Relaxed point defects in HfPbO4 (Cmmm)

Each is one defect in a periodic cell, named by the atoms that it adds and removes. Nearby atoms may have rearranged, and its site needn't be the most stable one. Unless it was free, the lattice is the bulk crystal's, which may come from another functional.

One O vacancy (Hf8O31Pb8, charge +2), loosely relaxed in r2SCAN+rVV10:
47
Lattice="0 -6.9297 -6.5646 0 6.9297 -6.5646 6.9593 0 -6.5646" pbc="T T T"
O 4.953 0.036 -16.425
Pb 3.481 0.04 -14.776
Pb 6.958 3.331 -14.815
Pb 6.958 -3.596 -14.731
O 6.958 -1.403 -14.59
O 5.582 3.568 -13.153
O 5.567 -3.605 -13.077
Hf 3.466 -3.446 -13.126
O 2.01 0.032 -13.117
O 4.883 0.054 -13.131
O 3.403 -4.726 -11.49
Pb 6.957 -3.294 -11.489
O 3.516 -2.15 -11.491
O 0 -1.152 -11.491
O 6.953 -1.222 -11.491
Pb 3.461 0.027 -11.491
O 3.546 2.205 -11.49
O 3.454 4.778 -11.491
O 5.565 -3.603 -9.904
Hf 3.465 -3.445 -9.855
O 2.01 0.032 -9.866
O 1.395 3.324 -9.904
Hf 3.496 3.487 -9.853
O 1.379 -3.353 -9.826
O 4.883 0.051 -9.849
O 5.582 3.573 -9.829
Hf 0.001 -0.309 -9.637
O 6.958 -1.404 -8.388
O 3.477 -4.717 -8.209
O 3.482 -2.144 -8.209
Pb 3.48 0.041 -8.206
O 0.004 1.192 -8.244
O 3.48 2.213 -8.208
O 3.482 4.786 -8.205
Hf 0 6.623 -6.779
Hf 3.496 -3.444 -6.563
O 2.077 0.047 -6.563
O 4.951 0.037 -6.554
O 1.379 3.572 -6.59
O 1.394 -3.607 -6.511
Hf 0 0.076 -6.518
Pb 3.506 0.032 -4.924
O 0.006 1.356 -4.924
Pb 0.004 3.518 -4.926
O 2.075 0.044 -3.288
Hf 0 0.073 -3.333
O 0.003 1.194 -1.609

One O vacancy (Hf8O31Pb8, charge +1, atomic moments summing to 0.8 μB), loosely relaxed in r2SCAN+rVV10:
47
Lattice="0 -6.9297 -6.5646 0 6.9297 -6.5646 6.9593 0 -6.5646" pbc="T T T"
O 6.954 -1.138 -18.056
O 4.948 0.068 -16.426
Pb 6.958 -3.601 -14.765
Pb 3.48 0.052 -14.778
O 6.955 -1.395 -14.651
O 5.519 -3.523 -13.199
Hf 3.479 -3.428 -13.133
O 4.881 0.043 -13.127
O 2.017 0.06 -13.116
O 5.577 3.544 -13.129
O 3.444 -4.716 -11.49
Pb 6.958 -3.542 -11.489
O 3.502 -2.137 -11.491
O 6.949 -1.34 -11.491
Pb 3.462 0.037 -11.489
O 3.501 2.215 -11.49
O 3.476 4.791 -11.492
O 1.385 -3.357 -9.851
O 4.883 0.041 -9.854
O 2.015 0.059 -9.867
O 5.574 3.547 -9.852
O 5.518 -3.52 -9.781
Hf 3.479 -3.428 -9.847
O 1.442 3.412 -9.78
Hf 3.479 3.504 -9.847
Hf 0.001 -0.255 -9.651
O 6.954 -1.394 -8.326
O 3.473 -4.719 -8.211
O 3.489 -2.12 -8.209
Pb 3.48 0.053 -8.209
O 0.006 1.183 -8.196
O 3.474 2.211 -8.206
Pb 0 3.327 -8.221
O 3.489 4.809 -8.205
Hf 0.001 6.679 -6.764
O 1.44 -3.52 -6.637
Hf 3.479 -3.427 -6.569
O 2.08 0.028 -6.559
O 4.945 0.069 -6.554
O 1.383 3.569 -6.564
Hf 0.001 -0.024 -6.501
Pb 3.506 0.04 -4.922
O 0.012 1.294 -4.926
Pb 0.003 3.485 -4.922
Hf 0.001 -0.025 -3.351
O 2.078 0.025 -3.292
O 0.006 1.184 -1.657

One Hf vacancy (Hf7O32Pb8, charge -4), loosely relaxed in r2SCAN+rVV10:
47
Lattice="0 -6.9297 -6.5646 0 6.9297 -6.5646 6.9593 0 -6.5646" pbc="T T T"
O 6.95 1.428 -17.81
O 4.857 -0.007 -16.345
Pb 3.405 0.001 -14.75
O 6.958 1.314 -14.739
O 5.53 -3.424 -13.134
O 2.105 0.004 -13.136
O 4.904 0.001 -13.133
O 5.531 3.438 -13.135
O 3.477 -4.737 -11.494
O 3.483 -2.19 -11.494
Pb 3.401 0.001 -11.518
O 3.49 2.192 -11.495
O 3.47 4.741 -11.494
O 0.014 -1.419 -11.244
O 1.451 -3.472 -9.851
O 5.507 -3.45 -9.85
Hf 0 0.009 -9.939
O 4.857 -0.007 -9.924
O 1.453 3.46 -9.852
Hf 3.481 3.464 -9.855
O 5.51 3.48 -9.855
Hf 3.481 -3.466 -9.849
O 2.103 0.013 -9.778
O 6.947 1.428 -8.457
O 3.489 -4.738 -8.209
Pb 0.001 -3.467 -8.215
O 3.469 -2.188 -8.21
O 0 -1.304 -8.177
Pb 3.558 0.005 -8.183
O 3.48 2.194 -8.209
Pb 0.001 3.476 -8.217
O 3.484 4.74 -8.21
Hf 3.48 -3.464 -6.569
O 1.429 -3.429 -6.569
Hf 0 0.006 -6.569
O 2.054 0.003 -6.57
O 4.855 -0.008 -6.567
O 1.432 3.432 -6.571
Hf 3.481 3.465 -6.569
O 0.001 -1.305 -4.964
Pb 3.554 0.004 -4.954
O 0 1.313 -4.962
Pb 0 -3.47 -4.921
Pb 0.002 3.476 -4.927
O 2.102 0.012 -3.359
Hf 0 0.004 -3.2
O 0.01 -1.419 -1.893

One Hf vacancy (Hf7O32Pb8, charge -3, atomic moments summing to 0.8 μB), loosely relaxed in r2SCAN+rVV10:
47
Lattice="0 -6.9297 -6.5646 0 6.9297 -6.5646 6.9593 0 -6.5646" pbc="T T T"
O 6.939 1.418 -17.814
Hf 6.959 0.004 -16.471
O 4.861 -0.01 -16.346
O 6.956 -1.299 -14.739
Pb 3.402 0.001 -14.749
O 5.537 -3.427 -13.134
O 2.072 0.006 -13.134
O 4.895 0.007 -13.131
Hf 6.959 0.005 -13.132
O 5.537 3.442 -13.135
O 3.484 -4.737 -11.493
O 3.475 -2.189 -11.493
O 6.958 -1.299 -11.526
Pb 3.399 0 -11.515
O 3.477 2.192 -11.493
O 3.481 4.741 -11.491
O 0.024 -1.41 -11.249
O 1.437 -3.458 -9.853
O 5.524 -3.465 -9.854
O 4.862 -0.01 -9.921
O 1.438 3.462 -9.853
Hf 3.481 3.465 -9.854
O 5.524 3.475 -9.855
Hf 3.481 -3.464 -9.847
O 2.097 0.016 -9.779
O 6.937 1.429 -8.466
O 3.478 -4.737 -8.21
Pb -0.001 -3.448 -8.211
O 3.483 -2.187 -8.21
Pb 3.559 0.006 -8.186
O 0.001 1.306 -8.175
O 3.488 2.194 -8.209
Pb 0.002 3.456 -8.211
O 3.475 4.741 -8.21
Hf 3.481 -3.464 -6.568
O 1.424 -3.434 -6.57
O 2.063 -0.002 -6.57
O 4.886 -0.004 -6.567
O 1.426 3.434 -6.57
Hf 3.481 3.466 -6.569
Pb 3.555 0.005 -4.952
O 0.003 1.307 -4.961
Pb 0.002 -3.449 -4.93
Pb 0.002 3.458 -4.932
O 2.098 0.015 -3.356
Hf -0.001 0.004 -3.226
O 0.02 -1.421 -1.902

One Pb vacancy (Hf8O32Pb7, charge -4), loosely relaxed in r2SCAN+rVV10:
47
Lattice="0 -6.9297 -6.5646 0 6.9297 -6.5646 6.9593 0 -6.5646" pbc="T T T"
O 6.916 -1.302 -18.053
O 6.908 1.309 -18.052
O 4.887 0.004 -16.383
O 6.955 1.326 -14.767
Pb 3.48 0.002 -14.661
O 1.972 0.026 -13.242
O 4.989 -0.016 -13.245
O 5.561 -3.453 -13.127
Hf 3.48 -3.374 -13.094
Hf 0.062 0.004 -13.129
Hf 6.899 0.002 -13.13
Hf 3.48 3.369 -13.095
O 5.56 3.46 -13.127
O 3.478 -4.774 -11.487
O 3.478 -2.252 -11.489
O 3.483 2.252 -11.487
O 3.483 4.773 -11.489
O 1.398 -3.455 -9.85
Hf 3.48 -3.37 -9.882
Hf 3.48 3.371 -9.881
O 5.561 3.462 -9.851
O 5.561 -3.45 -9.849
Hf 0.062 0.004 -9.844
Hf 6.898 0 -9.845
O 1.399 3.456 -9.849
O 1.971 0.02 -9.733
O 4.988 -0.025 -9.734
Pb 3.48 0.002 -8.315
O 3.48 -4.731 -8.226
Pb 0 -3.462 -8.205
O 3.478 -2.196 -8.187
O 0.006 -1.322 -8.209
O 6.952 1.326 -8.212
O 3.483 2.198 -8.189
Pb 0.001 3.466 -8.205
O 3.477 4.733 -8.223
O 1.399 -3.476 -6.562
O 2.072 -0.002 -6.594
O 4.888 0.005 -6.594
O 1.4 3.472 -6.562
Pb 0 -3.462 -4.924
O 0.052 -1.304 -4.924
Pb 3.48 0 -4.925
O 0.044 1.308 -4.922
Pb 0 3.468 -4.926
O 2.072 -0.005 -3.254
O 0.009 -1.322 -1.636

One Pb vacancy (Hf8O32Pb7, charge -3, atomic moments summing to 0.8 μB), loosely relaxed in r2SCAN+rVV10:
47
Lattice="0 -6.9297 -6.5646 0 6.9297 -6.5646 6.9593 0 -6.5646" pbc="T T T"
O 6.9 -1.298 -18.053
O 6.9 1.304 -18.051
O 4.881 0.006 -16.372
O 6.957 1.311 -14.767
Pb 3.478 0.001 -14.667
O 1.966 0.017 -13.225
O 4.996 -0.009 -13.231
O 5.564 -3.456 -13.13
Hf 3.481 -3.386 -13.092
Hf 0.014 0.005 -13.12
Hf 6.948 0.003 -13.121
Hf 3.48 3.38 -13.093
O 5.563 3.461 -13.129
O 3.476 -4.789 -11.488
O 3.48 -2.259 -11.489
O 3.48 2.258 -11.488
O 3.485 4.788 -11.489
Hf 3.48 -3.384 -9.884
Hf 0.013 0.004 -9.855
Hf 6.947 0.003 -9.856
Hf 3.48 3.382 -9.883
O 1.398 -3.456 -9.847
O 5.562 -3.454 -9.846
O 4.994 -0.016 -9.752
O 1.399 3.461 -9.847
O 5.562 3.462 -9.849
O 1.964 0.014 -9.747
Pb 3.481 0.002 -8.311
O 3.479 -4.741 -8.216
Pb 0 -3.463 -8.209
O 3.48 -2.188 -8.196
O 0.004 -1.306 -8.209
O 6.955 1.311 -8.211
O 3.48 2.189 -8.197
Pb 0.001 3.468 -8.208
O 3.48 4.742 -8.214
O 1.396 -3.471 -6.564
O 2.079 -0.007 -6.604
O 4.881 0.007 -6.602
O 1.397 3.472 -6.564
Pb 0 -3.463 -4.92
O 0.06 -1.299 -4.925
Pb 3.48 0.001 -4.923
O 0.06 1.303 -4.924
Pb 0.001 3.466 -4.922
O 2.078 -0.009 -3.245
O 0.005 -1.305 -1.636

One interstitial O atom (Hf8O33Pb8, charge -2), loosely relaxed in r2SCAN+rVV10:
49
Lattice="0 -6.9297 -6.5646 0 6.9297 -6.5646 6.9593 0 -6.5646" pbc="T T T"
O 6.915 -1.266 -18.096
O 4.866 -0.034 -16.41
Hf 6.943 -0.025 -16.414
Pb 3.42 -0.044 -14.758
Pb 6.872 -3.5 -14.72
O 6.94 1.212 -14.732
Hf 6.818 -6.716 -13.132
O 5.659 -4.721 -13.139
Hf 3.828 -3.525 -13.129
O 5.672 -2.324 -13.122
Hf 6.838 -0.274 -13.128
O 2.011 -0.017 -13.128
O 4.828 0.195 -13.129
Hf 3.491 3.406 -13.129
O 5.563 3.418 -13.129
O 3.48 -4.798 -11.474
Pb 6.871 -3.496 -11.537
O 3.509 -2.231 -11.482
Pb 3.421 -0.046 -11.498
O 6.939 1.214 -11.526
O 3.448 2.136 -11.478
O 3.474 4.693 -11.486
O 0.221 1.275 -11.372
Hf 3.448 3.415 -9.855
O 5.546 3.418 -9.863
O 1.4 3.455 -9.865
O 1.4 -3.475 -9.829
Hf 3.448 -3.513 -9.839
O 5.546 -3.508 -9.83
O 2.082 -0.064 -9.849
O 4.866 -0.034 -9.846
Hf 6.944 -0.023 -9.843
O 0.186 -1.327 -8.325
O 3.449 -4.793 -8.216
O 3.472 -2.236 -8.207
O 6.915 -1.268 -8.162
Pb 3.419 -0.053 -8.198
O 3.472 2.134 -8.22
Pb 0.077 3.433 -8.172
O 3.514 4.699 -8.211
O 1.412 -3.487 -6.563
O 4.813 -0.275 -6.564
O 2.014 -0.086 -6.565
O 1.544 3.445 -6.564
Pb 0.077 3.435 -4.956
Pb 3.419 -0.056 -4.931
O 0.194 -1.323 -4.802
O 2.085 -0.067 -3.281
O 0.235 1.273 -1.757

One interstitial O atom (Hf8O33Pb8, charge -1, atomic moments summing to 0.9 μB), loosely relaxed in r2SCAN+rVV10:
49
Lattice="0 -6.9297 -6.5646 0 6.9297 -6.5646 6.9593 0 -6.5646" pbc="T T T"
O 6.956 -1.314 -18.075
O 4.91 -0.027 -16.412
Pb 6.882 -3.505 -14.75
Pb 3.483 -0.042 -14.766
Hf 6.958 -6.885 -13.128
O 5.532 -4.539 -13.114
Hf 3.638 -3.5 -13.129
O 5.528 -2.459 -13.146
Hf 6.954 -0.151 -13.13
O 2.081 -0.051 -13.129
O 4.896 0.068 -13.13
Hf 3.471 3.425 -13.129
O 5.551 3.419 -13.13
O 3.422 -4.791 -11.46
Pb 6.881 -3.508 -11.508
O 3.447 -2.218 -11.455
Pb 3.486 -0.042 -11.492
O 3.457 2.135 -11.498
O 3.481 4.712 -11.494
O 0.17 1.241 -11.433
O 1.383 3.429 -9.873
Hf 3.433 3.419 -9.859
O 1.383 -3.498 -9.821
Hf 3.432 -3.511 -9.835
O 5.529 -3.521 -9.844
Hf 0.032 -0.032 -9.849
O 2.11 -0.044 -9.848
O 4.91 -0.028 -9.844
O 5.529 3.412 -9.85
O 0.151 -1.321 -8.278
O 3.454 -4.794 -8.196
O 3.48 -2.216 -8.199
O 6.957 -1.314 -8.183
Pb 3.48 -0.035 -8.201
O 0.017 1.229 -8.179
O 3.431 2.139 -8.232
Pb 0.042 3.419 -8.19
O 3.435 4.712 -8.241
O 1.369 -3.48 -6.564
O 2.077 -0.059 -6.563
O 4.893 -0.122 -6.564
O 1.476 3.44 -6.564
O 0.138 -1.324 -4.851
Pb 3.481 -0.036 -4.927
O 0.016 1.23 -4.949
Pb 0.04 3.42 -4.938
Hf 0.03 -0.031 -3.279
O 2.108 -0.045 -3.282
O 0.162 1.245 -1.694

One interstitial Hf atom (Hf9O32Pb8, charge +4), loosely relaxed in r2SCAN+rVV10:
49
Lattice="0 -6.9297 -6.5646 0 6.9297 -6.5646 6.9593 0 -6.5646" pbc="T T T"
O 6.742 1.179 -18.335
Hf 6.859 0.116 -16.468
O 4.794 0.153 -16.517
Pb 3.492 0.082 -14.798
O 6.824 1.26 -14.676
Hf 5.251 -5.216 -13.128
O 5.675 -3.217 -13.129
Hf 3.386 -2.895 -13.129
O 4.802 -0.385 -13.129
O 2.112 -0.289 -13.13
Hf 6.849 -0.099 -13.129
Hf 3.632 3.541 -13.129
O 5.68 3.845 -13.129
O 3.737 -4.67 -11.776
O 6.824 1.26 -11.581
O 3.666 2.186 -11.579
Pb 3.491 0.082 -11.461
O 3.449 4.671 -11.369
O 3.471 -2.093 -11.283
O 0.05 -1.4 -11.27
O 5.686 -3.64 -9.958
O 1.536 -3.764 -9.907
Hf 3.622 -3.602 -9.904
O 1.987 0.276 -9.908
Hf 6.859 0.116 -9.789
O 1.535 3.167 -9.785
Hf 3.622 3.327 -9.789
O 4.793 0.152 -9.742
O 5.686 3.291 -9.736
O 3.471 4.837 -8.41
Pb 0.267 -3.326 -8.266
O 3.45 -2.258 -8.324
O 0.072 -1.226 -8.32
Pb 3.257 -0.158 -8.266
Pb 0.024 3.361 -8.237
O 3.667 -4.744 -8.114
O 6.741 1.181 -7.923
O 3.737 2.258 -7.918
O 1.521 -3.419 -6.564
O 4.814 -0.279 -6.564
O 2.004 -0.07 -6.564
O 1.391 3.804 -6.564
Hf 0.138 6.303 -6.564
Pb 0.267 -3.326 -4.863
Pb 3.257 -0.16 -4.862
Pb 0.025 3.36 -4.891
O 0.072 -1.226 -4.808
O 1.986 0.276 -3.221
O 0.049 -1.399 -1.858

One interstitial Pb atom (Hf8O32Pb9, charge +4), loosely relaxed in r2SCAN+rVV10:
49
Lattice="0 -6.9297 -6.5646 0 6.9297 -6.5646 6.9593 0 -6.5646" pbc="T T T"
O 6.874 1.202 -18.301
O 4.8 0.173 -16.531
Hf 6.862 0.106 -16.449
Pb 3.531 0.09 -14.794
Pb 6.911 3.371 -14.795
O 6.831 1.267 -14.675
Pb 5.221 -5.2 -13.101
O 5.639 -3.156 -13.114
Hf 3.276 -2.887 -13.117
O 2.183 -0.398 -13.118
O 4.832 -0.3 -13.114
Hf 6.865 -0.079 -13.115
Hf 3.578 3.541 -13.116
O 5.612 3.763 -13.114
O 3.569 -4.672 -11.737
O 6.835 1.268 -11.556
O 3.606 2.193 -11.556
Pb 3.524 0.089 -11.438
Pb 6.918 3.372 -11.437
O 3.416 4.686 -11.36
O 3.478 -2.08 -11.282
O 0.007 -1.389 -11.283
O 5.642 -3.643 -9.967
O 1.499 -3.719 -9.912
Hf 3.58 -3.576 -9.885
O 1.985 0.25 -9.912
Hf 6.86 0.111 -9.779
Hf 3.582 3.35 -9.779
O 4.8 0.174 -9.706
O 1.499 3.208 -9.748
O 5.642 3.286 -9.706
O 3.483 4.85 -8.386
Pb 0.245 -3.336 -8.256
O 3.425 -2.24 -8.305
O 0.058 -1.229 -8.305
Pb 3.239 -0.132 -8.255
O 3.612 -4.736 -8.11
O 6.864 1.203 -7.926
O 3.578 2.258 -7.926
O 1.485 -3.394 -6.552
O 1.997 -0.075 -6.553
O 1.301 3.849 -6.553
Hf 0.205 6.35 -6.552
O 4.803 -0.313 -6.548
Pb 0.255 -3.33 -4.844
O 0.067 -1.226 -4.795
Pb 3.228 -0.138 -4.844
O 1.984 0.253 -3.184
O 0.001 -1.389 -1.821

One interstitial Pb atom (Hf8O32Pb9, charge +2), loosely relaxed in r2SCAN+rVV10:
49
Lattice="0 -6.9297 -6.5646 0 6.9297 -6.5646 6.9593 0 -6.5646" pbc="T T T"
O 4.879 0.209 -16.555
Hf 6.957 0.108 -16.476
Pb 3.582 0.088 -14.823
Pb 6.898 3.354 -14.823
O 6.914 1.256 -14.687
Hf 3.268 -2.934 -13.137
O 5.665 -2.881 -13.131
O 2.263 -0.463 -13.143
O 4.884 -0.119 -13.128
Hf 6.908 -0.133 -13.133
O 5.6 3.582 -13.128
Pb 5.258 -5.217 -13.043
O 3.326 -4.599 -11.702
O 0.19 1.098 -11.706
O 6.926 1.258 -11.579
O 3.563 2.191 -11.578
Pb 3.556 0.09 -11.447
Pb 6.924 3.354 -11.445
O 3.517 -2.072 -11.306
O 0.003 -1.423 -11.294
O 3.394 4.666 -11.346
O 5.601 -3.698 -9.994
O 1.439 -3.697 -9.868
Hf 3.522 -3.592 -9.908
O 2.081 0.206 -9.873
Hf 6.943 0.125 -9.78
O 1.448 3.227 -9.801
Hf 3.535 3.324 -9.783
O 4.875 0.211 -9.735
O 5.603 3.23 -9.73
O 6.948 -1.419 -8.414
O 3.531 4.855 -8.401
O 3.411 -2.253 -8.348
O 0.109 -1.228 -8.347
Pb 0.159 -3.343 -8.225
Pb 3.361 -0.133 -8.226
O 3.576 -4.738 -8.123
O 3.392 2.319 -7.977
O 1.488 -3.376 -6.569
Hf 3.572 -3.35 -6.569
O 4.811 -0.603 -6.566
O 2.03 -0.115 -6.571
O 1.256 3.953 -6.577
Hf 0.264 6.342 -6.572
Pb 0.199 -3.321 -4.893
Pb 3.32 -0.152 -4.894
O 0.126 -1.216 -4.783
O 2.071 0.212 -3.233
O 0.119 1.114 -1.41

One interstitial Pb atom (Hf8O32Pb9, charge +3, atomic moments summing to 0.9 μB), relaxed in r2SCAN+rVV10:
49
Lattice="0 -6.9297 -6.5646 0 6.9297 -6.5646 6.9593 0 -6.5646" pbc="T T T"
O 6.88 1.173 -18.307
O 6.956 -1.395 -17.842
O 4.803 0.191 -16.518
Hf 6.858 0.108 -16.45
Pb 3.525 0.094 -14.792
Pb 6.917 3.366 -14.791
O 6.831 1.263 -14.667
Pb 5.221 -5.197 -13.103
O 5.639 -3.138 -13.115
Hf 3.291 -2.879 -13.118
O 2.175 -0.408 -13.118
O 4.826 -0.305 -13.115
Hf 6.861 -0.093 -13.115
Hf 3.582 3.554 -13.115
O 5.616 3.769 -13.114
O 3.563 -4.644 -11.741
O 6.834 1.264 -11.564
O 3.607 2.196 -11.564
Pb 3.52 0.093 -11.44
Pb 6.924 3.367 -11.44
O 3.428 4.679 -11.351
O 3.488 -2.074 -11.278
O 5.639 -3.661 -9.953
O 1.51 -3.73 -9.934
Hf 3.585 -3.578 -9.885
O 1.974 0.261 -9.934
Hf 6.856 0.113 -9.778
Hf 3.586 3.348 -9.779
O 4.803 0.192 -9.718
O 1.51 3.196 -9.727
O 5.64 3.268 -9.718
O 6.952 -1.395 -8.391
O 3.49 4.855 -8.391
Pb 0.254 -3.337 -8.261
O 3.434 -2.247 -8.314
O 0.049 -1.221 -8.314
Pb 3.229 -0.131 -8.262
O 3.612 -4.732 -8.103
O 6.872 1.175 -7.92
O 3.569 2.285 -7.922
O 1.502 -3.381 -6.553
O 1.982 -0.087 -6.553
O 1.31 3.861 -6.552
Hf 0.192 6.34 -6.552
O 4.802 -0.328 -6.549
Pb 0.263 -3.331 -4.839
O 0.055 -1.217 -4.786
Pb 3.219 -0.137 -4.837
O 1.973 0.265 -3.162

O in place of one Hf atom (Hf7O33Pb8, charge +2, atomic moments summing to 3.3 μB), loosely relaxed in r2SCAN+rVV10:
48
Lattice="0 -6.9297 -6.5646 0 6.9297 -6.5646 6.9593 0 -6.5646" pbc="T T T"
O 4.953 0.053 -16.533
Pb 3.585 -0.022 -14.866
Pb 6.949 -3.351 -14.776
O 6.889 -1.216 -14.759
Pb 6.938 3.512 -14.764
O 6.936 1.329 -14.718
O 5.537 -3.458 -13.125
O 4.799 -0.007 -13.138
Hf 6.952 0.06 -13.095
O 5.526 3.438 -13.111
Hf 3.477 3.452 -13.132
O 1.747 -0.031 -12.955
O 0.68 0.761 -12.907
O 0.338 1.191 -11.649
O 3.451 -4.776 -11.521
Pb 6.934 -3.36 -11.511
O 3.457 -2.171 -11.495
O 6.92 -1.252 -11.515
O 6.954 1.258 -11.486
O 3.42 2.125 -11.513
Pb 6.939 3.358 -11.489
O 3.48 4.737 -11.479
Pb 3.534 -0.025 -11.416
O 0.064 -1.424 -11.198
O 5.545 -3.662 -9.906
Hf 3.472 -3.494 -9.859
O 1.372 3.327 -9.897
Hf 3.438 3.412 -9.857
O 1.404 -3.416 -9.849
O 4.883 -0.052 -9.823
O 2.068 -0.036 -9.831
O 5.516 3.391 -9.839
Hf 0.031 0.057 -9.741
O 6.638 1.471 -8.485
O 6.945 -1.377 -8.367
O 3.404 -4.808 -8.201
O 3.536 -2.208 -8.214
Pb 3.497 -0.029 -8.209
O 3.461 2.153 -8.192
O 3.431 4.766 -8.226
O 1.387 -3.439 -6.576
O 2.06 -0.045 -6.594
O 1.392 3.441 -6.554
Hf 3.442 3.454 -6.572
O 4.978 0.011 -6.537
Pb 3.408 -0.018 -4.927
Hf 0 -0.088 -3.219
O 2.084 0.013 -3.244

O in place of one Hf atom (Hf7O33Pb8, charge -2), loosely relaxed in r2SCAN+rVV10:
48
Lattice="0 -6.9297 -6.5646 0 6.9297 -6.5646 6.9593 0 -6.5646" pbc="T T T"
O 4.85 -0.015 -16.374
Pb 6.955 -3.467 -14.78
Pb 6.925 3.387 -14.753
Pb 3.445 -0.016 -14.749
O 2.102 -0.014 -13.181
O 5.548 -3.451 -13.124
O 4.941 0.027 -13.131
Hf 3.473 3.412 -13.139
O 5.54 3.364 -13.111
Pb 3.387 -0.019 -11.563
O 3.521 -4.804 -11.498
O 3.489 -2.226 -11.509
O 3.403 2.198 -11.466
O 3.542 4.751 -11.526
O 0.027 -1.429 -11.198
O 0.016 1.453 -11.209
O 4.854 0.007 -9.984
Hf 3.49 -3.466 -9.853
Hf 0.004 0.005 -9.927
Hf 6.953 0.113 -9.863
O 5.507 3.453 -9.856
O 1.473 -3.48 -9.841
O 5.549 -3.35 -9.825
O 2.088 -0.021 -9.844
Hf 3.487 3.47 -9.845
O 1.413 3.684 -9.759
Pb 3.51 -0.024 -8.295
O 3.529 -4.748 -8.233
O 3.507 -2.183 -8.192
O 0.027 -1.312 -8.168
O 6.464 -1.255 -8.194
O 0.055 1.267 -8.17
O 3.472 2.147 -8.22
O 3.55 4.718 -8.19
O 6.314 -0.744 -6.862
O 5.071 0.105 -6.721
O 1.436 -3.418 -6.578
Hf 0.015 -0.036 -6.582
O 2.166 -0.001 -6.583
Hf 3.502 3.448 -6.58
O 1.419 3.495 -6.598
O 0.03 -1.294 -4.953
O 0.069 1.311 -4.962
Pb 0.028 -3.459 -4.922
Pb 3.515 -0.037 -4.913
Pb 0.021 3.486 -4.909
O 2.058 -0.11 -3.296
O 0.014 1.432 -1.946

O in place of one Hf atom (Hf7O33Pb8, charge -4), loosely relaxed in r2SCAN+rVV10:
48
Lattice="0 -6.9297 -6.5646 0 6.9297 -6.5646 6.9593 0 -6.5646" pbc="T T T"
O 6.875 1.471 -17.71
Hf 6.949 -0.004 -16.479
O 4.861 -0.054 -16.287
Pb 3.404 0.012 -14.719
Hf 3.501 -3.425 -13.128
O 5.559 -3.387 -13.13
O 4.923 -0.037 -13.128
O 2.09 0.065 -13.126
Hf 3.503 3.463 -13.129
O 5.558 3.459 -13.13
O 3.562 -4.712 -11.511
O 3.464 -2.171 -11.486
Pb 3.407 0.011 -11.532
O 3.548 2.192 -11.485
O 3.443 4.73 -11.493
O 0.076 -1.446 -11.192
O 4.864 -0.051 -9.964
Hf 3.507 3.474 -9.854
O 5.525 3.542 -9.851
O 1.485 -3.514 -9.849
Hf 3.508 -3.454 -9.839
O 5.524 -3.384 -9.841
Hf 6.95 -0.002 -9.777
O 2.079 0.072 -9.828
O 1.484 3.414 -9.847
O 6.887 1.472 -8.544
O 3.547 -4.738 -8.209
Pb 0.023 -3.451 -8.222
O 3.44 -2.198 -8.199
O 0.06 -1.302 -8.161
Pb 3.495 0.025 -8.242
O 0.004 1.311 -8.158
O 3.562 2.218 -8.181
Pb 0.026 3.461 -8.219
O 3.463 4.758 -8.208
O 1.443 -3.491 -6.563
O 4.988 -0.458 -6.565
Hf 0.01 0.01 -6.563
O 2.07 0.032 -6.563
O 6.2 0.084 -6.568
O 1.454 3.408 -6.564
O 0.06 -1.301 -4.966
O 0.003 1.312 -4.97
Pb 0.02 -3.452 -4.908
Pb 3.5 0.023 -4.888
Pb 0.026 3.464 -4.911
O 2.083 0.071 -3.301
O 0.084 -1.447 -1.937

O in place of one Hf atom (Hf7O33Pb8, charge -6), loosely relaxed in r2SCAN+rVV10:
48
Lattice="0 -6.9297 -6.5646 0 6.9297 -6.5646 6.9593 0 -6.5646" pbc="T T T"
O 6.773 1.451 -17.876
O 4.954 0.024 -16.234
Pb 6.911 -3.404 -14.807
Pb 3.424 0.053 -14.746
Pb 6.872 3.622 -14.719
Hf 3.443 -3.329 -13.129
O 5.499 -3.29 -13.129
O 2.115 0.004 -13.128
O 4.913 -0.011 -13.128
O 5.405 3.175 -13.13
O 6.573 5.436 -13.125
O 3.548 -4.61 -11.549
Pb 6.91 -3.406 -11.453
Pb 3.425 0.053 -11.51
O 3.436 2.219 -11.503
Pb 6.871 3.622 -11.539
O 3.334 4.732 -11.452
O 3.39 -2.112 -11.427
O 0.309 -1.423 -10.816
O 4.956 0.02 -10.022
O 1.381 -3.653 -9.872
Hf 3.387 3.459 -9.854
O 5.448 3.55 -9.891
Hf 3.386 -3.47 -9.839
O 5.449 -3.377 -9.803
Hf 0.098 0.185 -9.828
O 1.38 3.278 -9.822
O 2.187 0.262 -9.745
O 6.773 1.452 -8.382
O 3.391 4.818 -8.266
O 3.435 -4.711 -8.19
O 3.333 -2.198 -8.24
O 0.055 -1.262 -8.113
Pb 3.742 0.067 -8.128
O 0.003 1.416 -8.133
O 3.546 2.321 -8.144
O 1.356 -3.496 -6.564
Hf 3.401 -3.381 -6.564
O 5.308 -0.895 -6.563
Hf 0.043 0.08 -6.563
O 2.047 0.086 -6.564
O 1.408 3.471 -6.564
O 0.055 -1.262 -5.012
Pb 3.74 0.065 -5
O 0.002 1.417 -4.994
O 2.186 0.262 -3.384
Hf 0.098 0.184 -3.3
O 0.313 -1.421 -2.306
